Relaxed structures: Immm Ti3B4(001) on Fm-3m Cu(100)

9 cells of Ti3B4(001) on 14 of Cu(100), with [1-20] along [010]; the film is strained by +1.9% and −1.5% in the plane and −0.1% along its normal. The learned potential PET-MAD placed the film on the substrate, for up to three pairs of terminations. DFT then relaxed up to 6 Å on each side of the interface, with the rest of the substrate held and the rest of the film rigid, and the same atoms of each slab alone.

The interface (72 B, 98 Cu and 54 Ti atoms), relaxed in r2SCAN+rVV10:
224
Lattice="-5.0479 5.0479 0 -7.5718 -10.0957 0 0 0 38.4" pbc="T T F"
Cu -7.572 -7.573 7.029
Cu -10.096 -5.049 7.029
Cu -7.572 -5.049 7.029
Cu -5.048 -5.049 7.029
Cu -10.096 -2.525 7.029
Cu -7.572 -2.525 7.029
Cu -5.048 -2.525 7.029
Cu -2.524 -2.525 7.029
Cu -7.572 -0.001 7.029
Cu -5.048 -0.001 7.029
Cu -2.524 -0.001 7.029
Cu -5.048 2.523 7.029
Cu -2.524 2.523 7.029
Cu -5.048 5.047 7.029
Cu -8.834 -6.311 8.747
Cu -6.31 -6.311 8.747
Cu -11.358 -3.787 8.747
Cu -8.834 -3.787 8.747
Cu -6.311 -3.787 8.747
Cu -3.787 -3.787 8.747
Cu -8.834 -1.263 8.747
Cu -6.311 -1.263 8.747
Cu -3.787 -1.263 8.747
Cu -1.263 -1.263 8.747
Cu -6.311 1.261 8.747
Cu -3.787 1.261 8.747
Cu -1.263 1.261 8.747
Cu -3.787 3.784 8.747
Cu -7.571 -7.571 10.525
Cu -10.095 -5.047 10.525
Cu -7.571 -5.047 10.525
Cu -5.047 -5.047 10.525
Cu -10.095 -2.523 10.525
Cu -7.571 -2.523 10.525
Cu -5.047 -2.523 10.525
Cu -2.523 -2.523 10.525
Cu -7.571 0.001 10.525
Cu -5.047 0.001 10.525
Cu -2.523 0.001 10.525
Cu 0.001 0.001 10.525
Cu -5.047 2.525 10.525
Cu -2.523 2.525 10.525
Cu -8.834 -6.31 12.279
Cu -6.31 -6.31 12.279
Cu -11.358 -3.786 12.279
Cu -8.834 -3.786 12.279
Cu -6.31 -3.786 12.279
Cu -3.786 -3.786 12.279
Cu -8.834 -1.262 12.279
Cu -6.31 -1.262 12.279
Cu -3.786 -1.262 12.279
Cu -1.262 -1.262 12.279
Cu -6.31 1.262 12.279
Cu -3.786 1.262 12.279
Cu -1.262 1.262 12.279
Cu -3.786 3.786 12.279
Cu -7.527 -7.573 14.005
Cu -10.062 -5.051 14.021
Cu -10.071 -2.481 14.021
Cu -5.077 -0.044 14.024
Cu -2.573 -0.001 14.006
Cu -5.087 2.524 14.023
Cu -10.06 -7.6 14.051
Cu -7.514 -5.066 14.07
Cu -5.074 -5.006 14.051
Cu -5.026 -2.562 14.052
Cu -7.559 -2.538 14.122
Cu -2.583 -2.508 14.069
Cu -7.589 0.013 14.124
Cu -0.042 0.027 14.051
Cu -3.792 3.785 15.599
Cu -8.552 -6.428 15.819
Cu -8.846 -3.919 15.781
Cu -11.269 -3.613 15.751
Cu -6.136 -1.38 15.769
Cu -9.027 -1.146 15.769
Cu -1.556 -1.147 15.827
Cu -3.88 1.084 15.755
Cu -1.268 1.261 15.834
Cu -6.303 1.394 15.79
Cu -6.263 -3.936 16.003
Cu -3.84 -3.635 15.991
Cu -6.237 -6.399 16.721
Cu -3.882 -1.177 16.721
Cu -7.846 -2.487 17.247
Cu -7.328 -0.041 17.244
Cu -9.953 -5.421 17.328
Cu -12.351 -4.862 17.326
Cu -2.809 2.34 17.327
Cu -5.197 2.901 17.339
Cu -8.132 -7.46 18.11
Cu -7.348 -4.719 18.121
Cu -10.266 -3.245 18.098
Cu -2.796 -2.865 18.126
Cu -1.99 -0.117 18.11
Cu -4.92 0.715 18.094
Cu -5.807 -1.796 18.187
Cu -9.368 -0.735 18.188
Ti -5.071 -3.791 19.634
Ti -7.29 -9.429 19.704
Ti -6.228 -6.581 19.686
Ti -9.323 -5.49 19.7
Ti -8.157 -2.656 19.694
Ti -3.91 -0.998 19.685
Ti -7.031 0.123 19.693
Ti -2.852 1.849 19.703
Ti -5.868 2.956 19.7
B -8.296 -7.443 20.422
B -7.195 -4.632 20.412
B -10.262 -3.498 20.431
B -2.946 -2.949 20.412
B -6.033 -1.835 20.425
B -9.154 -0.698 20.425
B -1.844 -0.137 20.422
B -4.926 0.965 20.431
B -3.809 3.781 20.515
B -7.748 -6.032 21.317
B -10.818 -4.903 21.342
B -3.532 -4.346 21.3
B -6.608 -3.235 21.3
B -9.709 -2.1 21.318
B -2.393 -1.548 21.317
B -5.479 -0.433 21.318
B -1.285 1.258 21.314
B -4.371 2.37 21.342
Ti -6.758 -7.994 22.198
Ti -9.84 -6.876 22.211
Ti -5.636 -5.188 22.188
Ti -8.719 -4.068 22.196
Ti -4.505 -2.393 22.188
Ti -7.594 -1.267 22.19
Ti -3.383 0.413 22.198
Ti -6.471 1.535 22.196
Ti -5.349 4.343 22.211
B -7.737 -6.033 23.085
B -10.817 -4.905 23.102
B -3.529 -4.351 23.078
B -6.613 -3.23 23.078
B -9.701 -2.104 23.085
B -2.405 -1.548 23.085
B -5.488 -0.429 23.085
B -1.285 1.257 23.087
B -4.372 2.372 23.102
B -8.297 -7.436 24.005
B -7.173 -4.631 24.001
B -10.259 -3.506 24.012
B -2.969 -2.95 24.001
B -6.052 -1.829 24
B -9.137 -0.704 24
B -1.845 -0.145 24.005
B -4.931 0.972 24.012
B -3.809 3.781 24.011
Ti -7.314 -9.399 24.728
Ti -6.192 -6.595 24.728
Ti -9.277 -5.473 24.728
Ti -5.07 -3.791 24.728
Ti -8.155 -2.669 24.728
Ti -3.949 -0.986 24.728
Ti -7.034 0.135 24.728
Ti -2.827 1.818 24.728
Ti -5.912 2.94 24.728
Ti -8.297 -7.437 26.512
Ti -7.176 -4.632 26.512
Ti -10.261 -3.511 26.512
Ti -2.969 -2.95 26.512
Ti -6.054 -1.828 26.512
Ti -9.139 -0.706 26.512
Ti -1.847 -0.145 26.512
Ti -4.932 0.976 26.512
Ti -3.811 3.781 26.512
B -7.315 -9.399 27.219
B -6.193 -6.595 27.219
B -9.278 -5.473 27.219
B -5.071 -3.79 27.219
B -8.156 -2.669 27.219
B -3.95 -0.986 27.219
B -7.035 0.136 27.219
B -2.828 1.818 27.219
B -5.913 2.94 27.219
B -6.754 -7.996 28.132
B -9.838 -6.875 28.132
B -5.632 -5.192 28.132
B -8.717 -4.07 28.132
B -4.51 -2.388 28.132
B -7.595 -1.266 28.132
B -3.388 0.417 28.132
B -6.473 1.538 28.132
B -5.352 4.343 28.132
Ti -7.735 -6.033 29.03
Ti -10.82 -4.912 29.03
Ti -3.528 -4.351 29.03
Ti -6.613 -3.229 29.03
Ti -9.698 -2.107 29.03
Ti -2.407 -1.546 29.03
Ti -5.492 -0.425 29.03
Ti -1.285 1.258 29.03
Ti -4.37 2.38 29.03
B -6.753 -7.996 29.899
B -9.838 -6.874 29.899
B -5.631 -5.191 29.899
B -8.716 -4.07 29.899
B -4.509 -2.387 29.899
B -7.594 -1.265 29.899
B -3.388 0.417 29.899
B -6.472 1.539 29.899
B -5.351 4.344 29.899
B -7.315 -9.398 30.829
B -6.193 -6.593 30.829
B -9.278 -5.471 30.829
B -5.071 -3.789 30.829
B -8.156 -2.667 30.829
B -3.95 -0.984 30.829
B -7.034 0.137 30.829
B -2.828 1.82 30.829
B -5.913 2.942 30.829
Ti -8.296 -7.435 31.48
Ti -7.175 -4.631 31.48
Ti -10.259 -3.509 31.48
Ti -2.968 -2.948 31.48
Ti -6.053 -1.827 31.48
Ti -9.138 -0.705 31.48
Ti -1.846 -0.144 31.48
Ti -4.931 0.978 31.48
Ti -3.809 3.782 31.48

The strained slab of Immm Ti3B4(001) alone (72 B and 54 Ti atoms), relaxed in r2SCAN+rVV10:
126
Lattice="-5.0479 5.0479 0 -7.5718 -10.0957 0 0 0 25.6" pbc="T T F"
Ti -7.323 -9.403 6.924
Ti -6.202 -6.598 6.924
Ti -9.287 -5.477 6.924
Ti -5.08 -3.794 6.924
Ti -8.165 -2.672 6.924
Ti -3.958 -0.99 6.924
Ti -7.043 0.132 6.924
Ti -2.837 1.815 6.924
Ti -5.921 2.937 6.924
B -8.305 -7.44 7.602
B -7.183 -4.635 7.602
B -10.268 -3.513 7.602
B -2.977 -2.953 7.602
B -6.061 -1.831 7.601
B -9.146 -0.709 7.602
B -1.855 -0.148 7.601
B -4.94 0.974 7.602
B -3.818 3.778 7.601
B -7.744 -6.037 8.506
B -10.829 -4.916 8.506
B -3.537 -4.355 8.506
B -6.622 -3.233 8.506
B -9.707 -2.111 8.506
B -2.416 -1.55 8.506
B -5.501 -0.429 8.506
B -1.294 1.254 8.506
B -4.379 2.376 8.506
Ti -6.762 -8.001 9.385
Ti -9.847 -6.879 9.385
Ti -5.641 -5.196 9.385
Ti -8.726 -4.074 9.385
Ti -4.519 -2.392 9.385
Ti -7.604 -1.27 9.385
Ti -3.397 0.413 9.385
Ti -6.482 1.534 9.385
Ti -5.36 4.339 9.385
B -7.744 -6.037 10.278
B -10.829 -4.916 10.278
B -3.538 -4.355 10.278
B -6.622 -3.233 10.278
B -9.707 -2.111 10.278
B -2.416 -1.55 10.278
B -5.501 -0.429 10.278
B -1.294 1.254 10.278
B -4.379 2.376 10.278
B -8.305 -7.44 11.201
B -7.183 -4.635 11.201
B -10.268 -3.514 11.201
B -2.977 -2.953 11.201
B -6.061 -1.831 11.201
B -9.146 -0.709 11.201
B -1.855 -0.148 11.201
B -4.94 0.973 11.201
B -3.818 3.778 11.201
Ti -7.323 -9.403 11.908
Ti -6.201 -6.598 11.908
Ti -9.286 -5.477 11.908
Ti -5.08 -3.794 11.908
Ti -8.165 -2.672 11.908
Ti -3.958 -0.99 11.908
Ti -7.043 0.132 11.908
Ti -2.836 1.815 11.908
Ti -5.921 2.937 11.908
Ti -8.307 -7.44 13.692
Ti -7.185 -4.636 13.692
Ti -10.27 -3.514 13.692
Ti -2.978 -2.953 13.692
Ti -6.063 -1.831 13.692
Ti -9.148 -0.709 13.692
Ti -1.857 -0.149 13.692
Ti -4.941 0.973 13.692
Ti -3.82 3.778 13.692
B -7.324 -9.402 14.399
B -6.203 -6.598 14.399
B -9.287 -5.476 14.399
B -5.081 -3.793 14.399
B -8.166 -2.672 14.399
B -3.959 -0.989 14.399
B -7.044 0.133 14.399
B -2.837 1.815 14.399
B -5.922 2.937 14.399
B -6.763 -8 15.312
B -9.848 -6.878 15.312
B -5.641 -5.195 15.312
B -8.726 -4.074 15.312
B -4.519 -2.391 15.312
B -7.604 -1.269 15.312
B -3.398 0.413 15.312
B -6.483 1.535 15.312
B -5.361 4.34 15.312
Ti -7.744 -6.037 16.211
Ti -10.829 -4.915 16.211
Ti -3.538 -4.354 16.211
Ti -6.622 -3.232 16.211
Ti -9.707 -2.11 16.211
Ti -2.416 -1.55 16.211
Ti -5.501 -0.428 16.211
Ti -1.294 1.255 16.211
Ti -4.379 2.377 16.211
B -6.762 -7.999 17.079
B -9.847 -6.877 17.079
B -5.64 -5.194 17.079
B -8.725 -4.073 17.079
B -4.519 -2.39 17.079
B -7.603 -1.268 17.079
B -3.397 0.414 17.079
B -6.482 1.536 17.079
B -5.36 4.34 17.079
B -7.324 -9.401 18.01
B -6.202 -6.596 18.01
B -9.287 -5.475 18.01
B -5.081 -3.792 18.01
B -8.165 -2.67 18.01
B -3.959 -0.988 18.01
B -7.044 0.134 18.01
B -2.837 1.817 18.01
B -5.922 2.939 18.01
Ti -8.306 -7.439 18.661
Ti -7.184 -4.634 18.661
Ti -10.269 -3.513 18.661
Ti -2.977 -2.952 18.661
Ti -6.062 -1.83 18.661
Ti -9.147 -0.708 18.661
Ti -1.856 -0.147 18.661
Ti -4.94 0.974 18.661
Ti -3.819 3.779 18.661
